Relaxed structures: Si0.5Ge0.375Sn0.125/Si0.4375Ge0.5625 on Si(001)

Each layer is strained to the substrate's lattice, and an alloy is one quasirandom cell.

A superlattice of the two layers (Ge46Si43Sn7), relaxed in r2SCAN:
96
Lattice="7.682 0 0 0 7.682 0 0 0 34.3045" pbc="T T T"
Ge 7.602 0.05 0.613
Ge 3.916 0.048 0.696
Ge 0.01 3.81 0.691
Si 3.816 3.817 0.746
Si 5.791 0.151 2.096
Ge 5.745 3.712 2.107
Ge 1.916 3.839 2.204
Sn 1.886 7.669 2.236
Sn 5.861 5.803 3.543
Si 5.786 1.9 3.632
Si 1.792 5.652 3.705
Ge 1.914 2.008 3.781
Ge 3.914 1.927 5.146
Si 7.631 1.933 5.089
Si 0.054 5.746 5.206
Sn 3.767 5.761 5.213
Si 0.007 0.039 6.5
Si 7.64 3.802 6.498
Si 3.843 0.108 6.673
Si 3.889 3.74 6.661
Si 5.808 0.015 7.945
Si 1.88 0.057 7.929
Ge 1.878 3.787 7.921
Si 5.812 3.832 7.944
Si 5.869 5.749 9.254
Ge 1.816 5.791 9.294
Ge 1.877 1.895 9.405
Ge 5.801 1.942 9.374
Si 7.68 1.93 10.784
Ge 3.834 1.969 10.819
Sn 3.887 5.734 10.817
Si 7.633 5.751 10.756
Ge 7.594 0.018 12.122
Ge 0.008 3.819 12.185
Ge 3.945 0.112 12.314
Si 3.808 3.747 12.375
Si 5.833 0.153 13.674
Ge 5.781 3.688 13.661
Ge 1.872 3.812 13.766
Sn 1.867 7.663 13.771
Sn 5.866 5.785 15.093
Si 5.832 1.897 15.214
Si 1.778 5.645 15.245
Ge 1.875 1.983 15.348
Ge 3.911 1.923 16.661
Si 7.637 1.904 16.712
Sn 3.758 5.735 16.739
Si 0.056 5.756 16.763
Si 7.676 0.003 18.097
Ge 7.665 3.816 18.123
Ge 3.858 0.095 18.229
Ge 3.869 3.723 18.257
Si 5.822 7.667 19.543
Ge 1.865 0.025 19.582
Ge 1.888 3.805 19.613
Ge 5.807 3.838 19.648
Ge 5.808 1.854 21.023
Si 1.89 5.766 20.956
Si 5.802 5.808 20.96
Ge 1.884 1.906 21.088
Si 0.004 5.797 22.347
Ge 3.845 5.776 22.321
Si 3.861 1.897 22.391
Si 7.668 1.881 22.478
Ge 3.842 0.008 23.806
Ge 3.878 3.825 23.77
Ge 7.651 3.871 23.758
Si 0.002 7.647 23.793
Ge 1.914 3.862 25.193
Si 5.774 3.868 25.194
Si 1.892 7.653 25.164
Si 5.792 7.653 25.167
Si 5.77 5.771 26.535
Ge 1.878 1.873 26.585
Ge 5.802 1.911 26.558
Si 1.912 5.801 26.559
Ge 3.848 5.787 27.915
Ge 3.845 1.904 27.982
Si 7.674 1.884 28.019
Ge 7.673 5.807 27.955
Si 7.645 0.011 29.414
Ge 0.007 3.837 29.356
Ge 3.83 3.872 29.362
Ge 3.878 7.66 29.426
Ge 1.918 3.893 30.821
Ge 5.76 3.877 30.783
Ge 1.894 7.644 30.805
Si 5.784 7.665 30.836
Ge 1.933 1.925 32.206
Ge 5.741 1.933 32.211
Si 5.788 5.766 32.201
Si 1.892 5.773 32.267
Si 0.006 1.948 33.55
Si 3.824 1.963 33.628
Ge 3.867 5.738 33.62
Si 7.653 5.754 33.605
